Crystal record: HgAlSbS (R3m)

HgAlSbS was modelled from CdAlSbS (R3m; itself a constructed crystal) by replacing Cd by Hg.

The geometry is from r2SCAN (VASP, 500 eV cutoff) under symmetry constraints. Single-point runs followed with the hybrid HSE06 (VASP). Values from PBEsol (Quantum ESPRESSO) and the machine-learned potential PET-OMat-S follow a separate relaxation.

Computing times, on virtual CPUs of a shared Intel Xeon server
Method | k-points | One run
r2SCAN (VASP) | 9×9×9 | not given
r2SCAN (GPAW) | 9×9×9 | 4.5 min on 8 CPUs
PBEsol (Quantum ESPRESSO) | 9×9×9 | not given
SCAN (VASP) | 9×9×9 | not given
TASK (VASP) | 9×9×9 | not given
HSE06 (VASP) | 5×5×5 | not given
HSEsol (VASP) | 5×5×5 | not given
PET-OMat-S | n/a | under 1 s on 1 CPU
One run is the wall time to compute the 4-atom cell from scratch, at fixed geometry with those k-points, plus any analysis of its bands, orbitals and charges, which differs between methods.

Spin-orbit coupling is left out of the properties listed below, though the crystal holds Hg and Sb. The formation energy's elemental references include the S8 molecule.

The crystal is trigonal (R3m). Its primitive cell in extended XYZ format, in Å:
4
Lattice="2.1585 3.7387 0 -2.1585 3.7387 0 0 -2.4925 6.9059" pbc="T T T"
Al 0 2.492 3.677
S 0 2.492 5.929
Hg 0 0 0.079
Sb 0 0 2.79

Al has 1 S at 2.25 and 3 Sb at 2.65 Å; Hg has 3 S at 2.71 and 1 Sb at 2.71 Å.

Property | Method and value
Band gap (eV) | r2SCAN gives 0.02, HSE06 gives 0.43, PBEsol gives 0.00
Formation energy (eV/atom) | r2SCAN gives −0.362, PBEsol gives −0.266, PET-OMat-S gives −0.263
Volume per atom (Å³) | r2SCAN gives 27.87, PBEsol gives 27.20, PET-OMat-S gives 28.73
Bulk modulus (GPa) | PET-OMat-S gives 43

The r2SCAN gap is so narrow that the bands may be crossed or inverted.

At 0 K, PET-OMat-S finds no imaginary vibration in a supercell of 16 atoms.